Relaxed structures: amorphous Hf62Al27La11 oxide

A learned potential made each cell by melting and quenching, and DFT then relaxed it at 0 K.

A cell of the glass, with its volume free (Al10Hf22La4O65), relaxed in r2SCAN+rVV10:
101
Lattice="10.7574 0 0 0 10.7574 0 0 0 10.7574" pbc="T T T"
O 2.381 3.99 0.012
Hf 9.455 6.092 0.073
O 9.751 4.014 0.168
Al 7.899 1.118 0.34
Hf 4.962 1.364 0.575
Al 2.169 2.293 0.618
O 2.801 7.064 0.647
Hf 8.63 9.04 0.567
O 9.619 1.371 0.851
Al 3.196 5.312 0.874
O 6.792 2.094 1.408
O 8.299 7.199 1.375
O 7.554 10.453 1.49
O 0.091 5.903 1.563
La 4.94 8.158 1.592
O 10.128 9.639 1.736
O 3.447 1.921 1.911
La 1.06 8.098 2.038
O 1.054 2.638 2.067
Hf 10.241 4.003 2.074
O 5.121 10.666 2.266
O 1.712 10.687 2.433
Hf 10.634 0.693 2.489
O 3.278 4.838 2.55
O 8.318 4.718 2.649
O 5.683 6.32 2.881
Al 6.7 10.399 3.037
Hf 7.26 2.941 3.202
Hf 7.712 6.652 3.193
O 9.474 2.419 3.299
O 3.437 8.715 3.262
Hf 3.452 0.103 3.436
O 6.784 8.648 3.382
O 5.515 3.58 3.57
O 9.622 7.636 3.634
Hf 2.348 3.263 3.77
Al 4.689 5.092 3.795
O 7.291 0.967 4.025
O 0.344 4.511 3.975
O 1.437 7.313 4.169
O 10.405 10.48 4.316
O 3.445 1.768 4.639
Al 9.561 9.005 4.748
Al 2.643 8.367 4.862
O 0.949 2.193 5.032
O 3.259 4.578 4.952
O 4.904 10.355 5.004
Hf 10.674 6.344 5.104
Hf 9.839 3.127 5.24
O 7.829 3.535 5.16
O 8.136 6.325 5.154
O 2.167 10.036 5.181
O 5.402 5.693 5.464
O 8.16 9.636 5.586
Al 7.865 0.623 5.684
La 5.965 8.382 5.835
Hf 0.756 0.454 6.094
O 3.653 7.612 6.063
O 10.35 8.155 6.106
O 9.415 1.374 6.159
Hf 4.306 1.004 6.421
O 10.047 4.753 6.388
Hf 7.102 5.097 6.388
O 1.423 6.001 6.411
Hf 3.469 5.652 6.649
O 6.552 1.049 6.764
O 2.368 0.971 7.262
O 4.767 2.584 7.605
O 2.546 3.869 7.612
O 7.199 6.658 7.687
O 6.882 9.237 7.78
O 7.66 3.811 7.891
Hf 0.777 4.802 7.935
O 4.313 10.361 7.933
O 5.016 5.187 8.015
La 9.134 8.614 8.023
O 0.077 10.708 7.981
Hf 6.581 2.19 8.467
O 10.494 3.031 8.529
O 2.393 6.029 8.754
O 9.961 5.6 8.913
Hf 2.595 0.029 9.13
Hf 3.869 3.814 9.19
Al 8.924 3.944 9.246
Hf 5.646 9.558 9.244
O 4.567 7.775 9.265
Hf 6.114 6.276 9.419
O 1.983 8.958 9.393
Hf 10.211 1.216 9.471
O 8.329 2.211 9.646
Al 2.843 7.475 9.608
O 8.831 10.408 9.819
O 6.42 0.596 9.946
O 3.408 1.851 10.002
O 5.566 2.987 10.026
O 7.698 5.282 10.125
O 9.936 7.941 10.192
O 1.199 1.05 10.435
O 6.761 8.205 10.405
O 4.656 5.38 10.624
O 4.147 10.256 10.635

A cell of the glass, with its volume free (Al10Hf22La4O65), relaxed in r2SCAN+rVV10:
101
Lattice="10.7909 0 0 0 10.7909 0 0 0 10.7909" pbc="T T T"
Al 4.478 0.956 0.041
O 5.181 2.596 0.003
O 3.485 10.066 0.053
O 1.128 3.701 0.217
O 3.902 4.862 0.318
O 8.032 1.283 0.56
Hf 9.557 10.744 0.6
O 6.824 4.541 0.778
Hf 2.125 5.468 0.76
O 8.564 7.052 0.859
O 0.426 6.808 1.29
Hf 6.717 6.504 1.401
O 5.53 8.334 1.47
O 2.901 7.139 1.581
O 8.32 9.6 1.59
O 2.181 1.316 1.7
O 9.444 3.483 1.72
Hf 6.686 0 1.857
O 4.749 0.787 1.894
Hf 0.741 2.646 1.911
O 10.314 0.981 2.215
La 4.924 3.456 2.25
O 0.298 9.307 2.225
O 2.375 4.284 2.445
Al 1.57 8.045 2.371
O 5.083 5.933 2.524
Al 4.243 7.67 2.598
O 3.034 9.12 2.875
O 7.26 1.518 3.009
Hf 3.126 0.305 3.13
La 9.433 7.657 3.156
O 7.383 6.762 3.351
Hf 8.481 3.229 3.469
Al 10.729 10.552 3.474
O 6.731 4.136 3.608
O 6.425 9.941 3.713
O 0.962 2.795 3.85
O 1.095 7.13 3.868
O 3.616 2.313 4.136
Al 2.503 3.769 4.131
O 4.76 7.636 4.261
O 9.389 9.834 4.393
O 1.405 10.776 4.44
Hf 5.942 5.862 4.548
O 9.159 1.731 4.659
O 9.466 4.49 4.689
Hf 7.696 0.345 4.784
O 4.193 4.789 4.873
O 4.115 10.721 4.968
Hf 5.435 9.078 5.458
O 6.204 1.639 5.564
O 1.813 4.486 5.575
Al 4.367 1.638 5.653
Hf 0.874 6.394 5.673
O 9.686 6.913 5.658
La 0.09 2.46 5.973
O 6.833 4.821 6.248
O 6.227 7.294 6.171
O 7.233 9.824 6.249
Hf 2.317 10.046 6.293
Hf 8.834 5.161 6.53
O 1.011 8.374 6.486
O 2.765 1.239 6.613
O 3.881 8.937 6.717
Hf 3.58 4.824 6.849
O 8.723 3.13 6.965
O 2.45 6.461 7.047
O 10.364 0.266 7.102
O 4.501 2.871 7.095
La 9.427 8.943 7.053
Hf 6.773 2.781 7.231
O 10.728 4.927 7.314
Al 2.838 2.219 8.098
O 8.342 6.615 8.067
Hf 6.437 6.934 8.108
O 6.712 1.114 8.217
O 5.012 5.433 8.158
O 0.986 2.082 8.304
O 2.531 3.952 8.35
O 2.02 9.828 8.356
Hf 1.818 7.739 8.47
Al 10.403 0.874 8.765
O 6.341 8.875 8.812
O 7.087 3.712 9.08
Hf 0.471 3.947 9.09
O 10.659 8.096 9.09
Al 7.082 10.54 9.152
O 8.861 10.428 9.36
O 3.273 1.307 9.519
O 3.466 7.671 9.519
O 9.756 2.346 9.578
O 1.218 5.962 9.688
Al 2.187 10.723 9.853
Hf 5.422 4.486 9.959
O 9.559 4.829 10.008
O 0.495 0.179 10.235
O 5.983 6.645 10.206
Hf 10.078 6.706 10.403
Hf 4.901 8.66 10.359
O 5.95 10.605 10.583
Hf 8.359 3.251 10.682

A cell of the glass, with its volume free (Al10Hf23La4O67), relaxed in r2SCAN+rVV10:
104
Lattice="10.8613 0 0 0 10.8613 0 0 0 10.8613" pbc="T T T"
O 1.48 5.526 0.046
O 9.807 5.477 0.013
Al 0.064 6.997 0.069
O 1.126 8.54 0.132
Hf 10.376 9.953 0.098
O 1.07 0.637 0.317
La 7.379 1.222 0.269
La 7.062 7.838 0.44
Hf 3.592 1.267 0.508
Al 6.615 4.677 0.475
O 5.269 5.775 0.96
Al 10.725 1.914 1.212
Hf 2.93 8.814 1.171
O 9.527 0.554 1.344
O 6.533 3.212 1.358
O 7.754 5.71 1.402
O 5.371 0.797 1.56
O 2.952 6.902 1.745
O 7.218 9.828 1.661
O 0.035 6.752 1.824
O 9.376 3.019 1.879
O 9.831 9.076 2.045
Hf 9.572 5.083 2.133
O 4.943 8.27 2.088
Al 1.603 5.805 2.201
O 3.556 2.285 2.307
O 0.664 4.329 2.422
O 3.134 4.745 2.396
O 3.402 10.413 2.367
O 0.96 1.91 2.638
Hf 5.507 2.449 2.846
O 1.557 8.974 2.799
Hf 5.445 10.059 2.824
Al 2.159 3.295 2.883
O 7.323 1.379 3.029
Hf 4.547 6.248 3
Hf 8.642 10.366 3.089
Al 8.652 2.464 3.396
Hf 10.78 7.974 3.571
O 5.535 4.411 3.687
O 1.395 6.497 3.837
O 6.392 6.786 3.87
O 8.314 4.074 3.981
O 9.559 6.219 3.959
O 9.577 1.09 4.089
Al 0.359 1.717 4.264
Hf 2.578 9.909 4.289
O 6.911 9.973 4.321
Al 7.01 5.206 4.357
O 9.383 9.171 4.582
O 4.487 10.742 4.56
O 2.413 3.133 4.682
O 5.513 2.226 4.895
O 1.287 0.414 4.981
O 3.768 5.681 4.974
O 10.604 3.179 5.175
O 3.605 8.315 5.157
O 1.048 8.583 5.36
Hf 4.309 3.763 5.497
Hf 2.123 6.737 5.645
La 7.413 8.053 5.744
Hf 9.663 5.135 5.792
Hf 6.044 0.463 5.914
O 7.552 5.481 6.053
O 0.904 5.205 6.325
Hf 1.326 3.217 6.542
O 9.664 7.025 6.487
La 10.489 10.208 6.524
O 7.86 0.292 6.887
Al 4.235 8.343 6.864
O 5.573 9.63 6.92
O 5.59 3.916 7.048
O 3.272 3.101 7.061
O 5.501 7.11 7.07
O 0.392 1.47 7.257
O 5.182 1.304 7.547
O 2.771 7.238 7.475
O 8.693 8.849 7.799
O 3.311 9.552 7.915
O 9.64 4.912 8.016
Hf 6.14 5.525 8.064
Al 7.954 10.289 8.447
Hf 9.308 7.025 8.497
O 1.385 3.398 8.573
Hf 4.492 3.013 8.784
Hf 4.742 10.663 8.824
O 0.697 10.049 8.886
O 4.291 5.2 8.951
Hf 2.052 8.355 8.999
O 0.428 6.89 9.066
O 2.992 1.304 9.191
Hf 1.012 1.36 9.174
O 7.435 6.669 9.185
O 6.57 10.023 9.528
O 9.098 0.086 9.649
Hf 0.099 4.53 9.55
O 6.455 4.088 9.668
O 5.242 1.497 10.065
O 3.43 7.566 10.215
O 10.693 2.692 10.424
O 9.461 8.126 10.423
O 3.721 10.155 10.636
O 3.539 3.367 10.654
Hf 3.504 5.471 10.791

A cell of the glass, with its volume free (Al10Hf23La4O67), relaxed in r2SCAN+rVV10:
104
Lattice="10.8351 0 0 0 10.8351 0 0 0 10.8351" pbc="T T T"
Hf 9.527 8.204 0.1
Hf 7.607 4.785 0.233
O 5.266 8.027 0.209
O 7.624 9.003 0.335
Hf 0.934 0.07 0.362
O 5.15 10.591 0.362
O 4.272 2.447 0.532
O 9.306 3.539 0.478
O 8.064 1.009 0.766
O 8.776 6.387 0.837
O 2.553 6.945 0.999
Hf 6.042 1.391 1.123
O 10.328 9.651 1.375
Al 6.007 9.083 1.466
O 2.138 4.385 1.744
O 4.881 5.364 1.722
O 10.349 1.403 1.974
O 1.877 0.319 2.138
Hf 3.778 3.489 2.242
O 7.57 4.263 2.192
Al 1.847 5.99 2.299
Hf 8.907 10.763 2.369
Hf 9.313 3.193 2.546
O 6.714 7.714 2.617
O 6.737 10.461 2.57
O 5.341 2.076 2.837
O 4.753 8.87 2.958
La 8.78 6.559 3.199
O 0.448 6.322 3.319
Hf 5.031 6.714 3.345
O 8.751 9.009 3.41
O 8.155 1.805 3.497
Hf 0.881 1.35 3.614
O 2.73 2.338 3.599
O 0.197 3.252 3.597
O 2.993 6.624 3.553
La 3.778 10.802 3.819
O 4.27 4.384 4.157
O 6.622 5.797 4.238
O 10.012 0.242 4.331
O 9.078 4.5 4.259
Hf 6.687 9.183 4.332
La 6.495 3.501 4.435
O 0.306 8.572 4.941
O 1.81 0.21 5.016
Hf 1.646 7.086 4.956
Al 9.509 9.358 5.029
Al 8.495 1.164 5.163
O 2.921 8.774 5.218
O 5.482 7.655 5.277
O 7.947 10.361 5.385
Hf 3.054 3.294 5.453
Hf 10.652 4.046 5.504
O 8.139 7.822 5.473
O 4.452 1.888 5.623
O 1.197 2.576 5.841
O 1.699 5.091 5.768
Al 6.871 6.557 5.843
O 5.32 10.17 5.759
O 9.315 2.468 5.955
O 7.022 1.789 6.283
Hf 1.278 9.809 6.42
O 7.259 4.919 6.529
Al 5.485 0.905 6.655
Hf 4.148 8.304 6.821
O 9.925 9.348 6.858
O 2.27 7.275 6.952
O 9.984 6.639 7.052
O 4.707 6.149 7.321
Al 8.737 7.976 7.356
O 0.397 0.481 7.482
Hf 8.127 3.249 7.524
O 10.108 4.013 7.524
O 3.248 3.476 7.558
O 7.003 7.129 7.585
O 2.876 9.821 7.695
Hf 2.806 5.533 7.969
Al 6.252 5.47 8.076
O 6.105 3.679 8.226
O 7.887 9.53 8.283
O 4.885 1.036 8.378
La 1.151 2.481 8.383
Hf 9.544 10.723 8.432
O 5.111 9.01 8.531
O 8.469 1.697 8.804
Hf 10.14 5.747 8.768
O 1.162 4.918 8.897
O 8.391 4.682 9.139
O 8.802 7.445 9.194
O 3.087 7.102 9.342
Hf 4.725 2.885 9.372
Hf 6.733 8.225 9.441
Hf 3.772 10.374 9.498
O 3.891 4.682 9.681
O 10.469 9.634 9.743
O 6.246 6.037 9.849
O 2.441 1.038 9.875
O 10.563 1.326 10.08
O 0.269 7.05 10.268
Al 1.859 7.713 10.421
Al 8.987 2.018 10.49
O 2.23 9.418 10.573
O 6.553 2.974 10.659
Hf 4.297 6.293 10.833

A cell of the glass, with its volume free (Al10Hf23La4O67), relaxed in r2SCAN+rVV10:
104
Lattice="11.0543 0 0 0 11.0543 0 0 0 11.0543" pbc="T T T"
O 4.066 1.697 0.185
O 7.472 10.164 0.18
O 1.886 3.801 0.264
Al 0.055 7.121 0.387
O 0.241 8.846 0.446
O 4.879 9.623 0.452
O 5.314 4.198 0.64
O 2.289 10.729 0.732
Hf 1.973 1.902 0.895
Al 6.627 8.808 1.132
La 9.563 10.466 1.128
O 6.51 1.686 1.294
O 7.651 5.599 1.611
Hf 4.803 5.932 1.706
Al 3.669 10.177 1.656
Hf 4.843 2.626 1.911
O 0.508 1.215 2.015
O 5.726 7.556 2.021
O 8.402 8.351 1.968
O 0.029 6.737 2.107
O 4.313 0.513 2.515
O 9.086 1.401 2.531
O 2.879 2.791 2.542
La 7.909 3.246 2.547
O 2.947 6.056 2.684
Hf 9.065 6.501 2.701
O 6.628 10.046 2.728
O 3.226 9.117 2.964
O 9.658 4.597 3.132
O 4.921 4.366 3.153
Al 1.342 6.573 3.257
O 9.77 10.157 3.54
Hf 10.636 0.992 3.716
Hf 8.013 9.153 3.932
Hf 5.525 0.114 4.046
O 5.977 2.044 4.003
Hf 3.043 4.288 3.959
O 1.152 5.05 4.163
O 7.744 7.148 4.24
O 1.087 7.88 4.416
O 1.451 0.194 4.456
Al 10.609 4.51 4.624
Hf 2.373 9.422 4.671
O 10.693 2.704 4.821
O 9.976 6.496 4.778
O 7.474 4.312 4.904
O 6.634 9.882 5.269
O 2.73 2.91 5.441
O 3.982 10.821 5.377
O 8.457 1.421 5.51
O 3.609 5.378 5.649
Hf 8.186 5.93 5.842
O 9.064 9.283 5.848
Hf 6.643 2.766 5.923
Hf 10.674 8.041 5.997
Hf 2.311 1.051 6.159
O 3.271 8.307 6.247
O 9.924 4.595 6.332
O 0.874 9.593 6.344
O 6.154 0.853 6.697
Hf 9.734 2.508 6.733
Hf 8.034 10.801 6.714
O 6.474 6.683 6.817
Hf 4.464 6.786 6.766
O 5.331 3.78 6.984
O 0.619 1.578 7.052
Hf 3.289 3.926 7.259
O 7.902 3.236 7.423
O 8.965 7.091 7.445
O 0.675 7.286 7.516
Hf 4.972 10.428 7.454
O 3.407 1.914 7.613
O 2.932 10.574 7.597
O 9.437 0.585 7.818
Hf 1.956 8.838 7.927
O 7.03 9.703 8.076
O 1.646 4.512 8.325
O 3.863 5.819 8.302
O 4.942 8.33 8.343
Hf 7.103 7.684 8.557
La 10.582 5.444 8.658
O 10.159 2.918 8.781
Hf 0.144 0.907 8.93
O 4.848 0.402 9.175
O 0.71 10.023 9.161
O 3.892 3.507 9.327
La 6.225 3.798 9.255
Al 3.554 1.71 9.412
O 7.423 5.788 9.419
O 7.306 1.661 9.73
O 2.822 8.691 9.846
O 1.837 1.478 9.861
Al 8.934 2.345 9.99
Hf 2.675 5.107 10.08
O 1.111 6.357 10.294
Al 4.543 8.178 10.263
O 6.39 7.937 10.446
O 10.018 1.072 10.558
Al 1.567 9.606 10.688
Hf 6.124 0.477 10.837
O 8.482 3.768 10.89
O 9.59 6.504 10.866
Al 8.191 5.498 10.993
O 3.987 6.554 10.967

A cell of the glass, with its volume free (Al10Hf23La4O67), relaxed in r2SCAN+rVV10:
104
Lattice="10.8582 0 0 0 10.8582 0 0 0 10.8582" pbc="T T T"
O 9.34 2.489 0.072
O 9.137 5.303 0.146
Al 4.663 9.168 0.069
Hf 0.306 5.942 0.178
O 2.774 9.027 0.503
Al 4.424 2.059 0.679
O 3.551 3.635 0.71
Hf 4.209 5.824 0.728
O 6.307 5.83 0.819
O 2.126 5.655 0.935
O 8.189 7.766 0.941
Hf 9.972 0.681 0.976
O 7.256 0.884 0.992
Hf 7.332 9.658 0.996
Al 9.183 3.847 1.173
O 0.71 10.355 1.276
O 3.514 0.683 1.358
O 10.856 7.415 1.512
O 5.367 9.652 1.679
O 0.89 1.905 1.785
O 7.587 3.624 1.802
Hf 1.794 3.774 1.903
O 9.145 9.964 1.997
O 10.591 4.342 2.165
O 5.328 2.12 2.313
O 3.765 7.116 2.256
Al 7.223 1.947 2.408
La 1.843 8.55 2.573
O 4.681 4.736 2.709
O 9.024 1.501 2.759
Hf 6.765 5.335 2.784
Hf 9.357 7.895 2.784
Hf 4.559 0.155 3.058
O 8.613 6.002 3.232
Al 1.586 1.253 3.312
O 2.752 2.673 3.445
O 7.552 8.799 3.358
O 1.792 5.178 3.458
O 2.547 10.638 3.623
O 6.678 0.633 3.7
Hf 3.594 6.089 3.988
Hf 8.616 10.699 4.019
O 6.78 3.818 4.095
Hf 10.587 5.102 4.116
Hf 4.848 3.155 4.186
O 5.77 6.512 4.194
O 10.704 7.049 4.265
O 10.087 9.35 4.259
O 0.498 1.64 4.647
O 4.86 9.545 4.561
O 4.444 1.3 4.842
O 2.959 7.767 4.822
Hf 6.329 8.302 4.927
O 9.247 3.765 5.179
O 3.995 4.572 5.407
O 8.516 1.262 5.538
Al 9.993 2.189 5.611
Al 7.542 3.658 5.713
O 7.469 9.84 5.735
O 0.715 4.525 5.754
Hf 6.253 0.67 5.91
O 6.14 2.646 6.073
Hf 10.566 8.285 6.063
Hf 3.251 9.358 6.108
La 2.271 2.727 6.175
O 1.284 9.675 6.247
O 8.905 7.292 6.705
O 7.275 4.967 6.842
O 6.051 7.73 6.803
O 0.875 6.99 6.915
O 4.752 10.564 6.904
O 10.775 1.959 7.221
Al 0.573 5.36 7.314
O 9.863 9.73 7.42
O 2.513 0.72 7.475
La 5.132 5.762 7.475
O 3.428 8.047 7.589
Al 8.482 5.902 7.698
Hf 0.588 0.024 7.851
O 3.929 2.974 7.945
O 6.615 0.641 8.125
O 1.43 4.015 8.109
La 7.661 9.078 8.142
O 9.922 4.977 8.175
Hf 4.414 0.994 8.514
O 8.485 2.682 8.587
Hf 10.375 2.989 9.057
O 7.591 6.623 9.059
O 1.374 9.647 9.238
Hf 2.585 8.066 9.367
Hf 2.811 3.685 9.512
O 4.022 5.239 9.52
O 1.122 6.744 9.497
O 0.367 1.11 9.735
O 3.937 10.252 9.676
Hf 7.511 1.443 9.786
O 3.041 1.752 10.036
O 5.554 1.957 10.161
O 6.352 9.234 10.191
O 8.703 10.65 10.231
O 4.336 7.487 10.378
O 0.822 3.89 10.577
Hf 2.077 0.066 10.765
Al 7.739 6.412 10.78
